Relaxed structures: P-3m1 TiSe2(0001) on Pm-3m YAg(110)

10 cells of TiSe2(0001) on 6 of YAg(110), with [1-100] along [1-11]; the film is strained by +1.8% and −0.3% in the plane and +0.0% along its normal. The learned potential PET-MAD placed the film on the substrate, for up to three pairs of terminations. DFT then relaxed up to 6 Å on each side of the interface, with the rest of the substrate held and the rest of the film rigid, and the same atoms of each slab alone.

The interface (30 Ag, 40 Se, 20 Ti and 30 Y atoms), relaxed in r2SCAN+rVV10:
120
Lattice="3.61 5.1053 0 -14.44 10.2106 0 0 0 35.84" pbc="T T F"
Y -3.609 5.102 7.112
Y 0.001 5.102 7.112
Y -10.829 10.208 7.112
Y -7.219 10.208 7.112
Y -3.609 10.208 7.112
Y -10.829 15.313 7.112
Ag -1.806 2.549 7.329
Ag 1.804 2.549 7.329
Ag -9.026 7.654 7.329
Ag -5.416 7.654 7.329
Ag -1.806 7.654 7.329
Ag -9.026 12.76 7.329
Ag -5.414 5.102 9.585
Ag -1.804 5.102 9.585
Ag 1.806 5.102 9.585
Ag -12.634 10.207 9.585
Ag -9.024 10.207 9.585
Ag -5.414 10.207 9.585
Y -0.001 2.548 9.693
Y -7.221 7.653 9.693
Y -3.611 7.653 9.693
Y -0.001 7.653 9.693
Y -10.831 12.758 9.693
Y -7.221 12.758 9.693
Y 0 0 12.225
Ag -1.805 2.553 12.225
Ag 1.805 2.553 12.225
Y -7.22 5.105 12.225
Y -3.61 5.105 12.225
Y 0 5.105 12.225
Ag -9.025 7.658 12.225
Ag -5.415 7.658 12.225
Ag -1.805 7.658 12.225
Y -10.83 10.211 12.225
Y -7.22 10.211 12.225
Ag -9.025 12.763 12.225
Y -0.01 2.467 14.619
Y -7.215 12.64 14.596
Y -3.607 7.54 14.674
Y -7.206 7.798 14.741
Y -10.848 12.811 14.691
Y -3.591 2.653 14.768
Ag -12.488 10.176 14.901
Ag 1.64 5.079 15.004
Ag -9.206 10.216 15.026
Ag -5.601 5.109 15.109
Ag -1.604 5.146 15.12
Ag -5.215 10.233 15.079
Ag -8.836 12.8 16.911
Ag 1.598 2.734 16.965
Ag -9.365 7.869 16.973
Ag -1.376 2.815 17.051
Ag -2.094 7.74 17.064
Ag -5.067 7.919 17.078
Y -10.734 15.195 17.385
Y -3.613 4.799 17.605
Y -7.221 10.097 17.596
Y -10.956 10.524 17.622
Y 0.169 5.66 17.746
Y -7.255 5.894 17.675
Se -8.968 13.806 19.493
Se -5.961 11.702 19.609
Se -12.273 12.274 19.57
Se -0.814 4.009 19.729
Se 2.42 5.653 19.712
Se -0.36 7.709 19.726
Se -6.364 8.096 19.679
Se -9.207 10.183 19.68
Se -3.584 6.221 19.914
Se -3.141 9.565 19.909
Ti -10.542 8.51 21.187
Ti -13.427 10.52 21.157
Ti -10.201 12.141 21.154
Ti 1.319 3.82 21.259
Ti -7.607 6.452 21.329
Ti -7.22 10.009 21.28
Ti -1.917 2.411 21.387
Ti -4.706 4.426 21.435
Ti -1.482 5.954 21.36
Ti -4.399 7.982 21.509
Se -11.367 10.401 22.618
Se -8.13 11.941 22.643
Se -8.511 8.369 22.722
Se -11.007 13.953 22.678
Se 0.194 2.151 22.753
Se 0.575 5.734 22.785
Se -5.264 9.928 22.845
Se -2.668 4.264 22.889
Se -5.631 6.289 22.901
Se -2.321 7.817 22.904
Se -0.643 4.102 25.808
Se 2.606 5.634 25.808
Se -3.531 6.144 25.808
Se -0.282 7.676 25.808
Se -6.419 8.186 25.808
Se -3.17 9.718 25.808
Se -9.307 10.228 25.808
Se -6.058 11.76 25.808
Se -12.195 12.271 25.808
Se -8.946 13.802 25.808
Ti -1.847 2.394 27.319
Ti 1.402 3.926 27.319
Ti -4.735 4.436 27.319
Ti -1.486 5.968 27.319
Ti -7.623 6.478 27.319
Ti -4.374 8.01 27.319
Ti -10.511 8.521 27.319
Ti -7.262 10.052 27.319
Ti -13.399 10.563 27.319
Ti -10.15 12.094 27.319
Se 0.207 2.242 28.825
Se -2.682 4.284 28.825
Se 0.568 5.816 28.825
Se -5.569 6.326 28.825
Se -2.32 7.858 28.825
Se -8.458 8.368 28.825
Se -5.208 9.9 28.825
Se -11.345 10.411 28.825
Se -8.097 11.942 28.825
Se -10.985 13.984 28.825

The strained slab of P-3m1 TiSe2(0001) alone (40 Se and 20 Ti atoms), relaxed in r2SCAN+rVV10:
60
Lattice="3.61 5.1053 0 -14.44 10.2106 0 0 0 22.4" pbc="T T F"
Se -0.653 4.051 6.594
Se 2.596 5.582 6.594
Se -3.542 6.094 6.594
Se -0.291 7.624 6.594
Se -6.429 8.136 6.593
Se -3.179 9.667 6.593
Se -9.318 10.178 6.593
Se -6.068 11.709 6.593
Se -12.205 12.22 6.594
Se -8.956 13.751 6.593
Ti -1.858 2.369 8.104
Ti 1.393 3.9 8.105
Ti -4.746 4.411 8.105
Ti -1.495 5.941 8.104
Ti -7.634 6.454 8.104
Ti -4.383 7.984 8.105
Ti -10.523 8.495 8.104
Ti -7.271 10.026 8.104
Ti -13.41 10.538 8.105
Ti -10.159 12.068 8.105
Se 0.198 2.195 9.612
Se -2.69 4.237 9.611
Se 0.558 5.769 9.612
Se -5.578 6.279 9.611
Se -2.33 7.811 9.611
Se -8.466 8.322 9.611
Se -5.218 9.854 9.611
Se -11.354 10.363 9.611
Se -8.105 11.896 9.611
Se -10.993 13.937 9.612
Se -0.635 4.082 12.67
Se 2.614 5.613 12.67
Se -3.523 6.124 12.67
Se -0.274 7.655 12.67
Se -6.411 8.166 12.67
Se -3.162 9.698 12.67
Se -9.299 10.208 12.67
Se -6.05 11.74 12.67
Se -12.187 12.25 12.67
Se -8.938 13.782 12.67
Ti -1.838 2.374 14.181
Ti 1.411 3.906 14.181
Ti -4.726 4.416 14.181
Ti -1.477 5.948 14.181
Ti -7.614 6.458 14.181
Ti -4.365 7.99 14.181
Ti -10.502 8.5 14.181
Ti -7.253 10.032 14.181
Ti -13.39 10.543 14.181
Ti -10.141 12.074 14.181
Se 0.215 2.222 15.687
Se -2.673 4.264 15.687
Se 0.576 5.795 15.687
Se -5.561 6.306 15.687
Se -2.312 7.838 15.687
Se -8.449 8.348 15.687
Se -5.2 9.88 15.687
Se -11.337 10.39 15.687
Se -8.088 11.922 15.687
Se -10.976 13.964 15.687
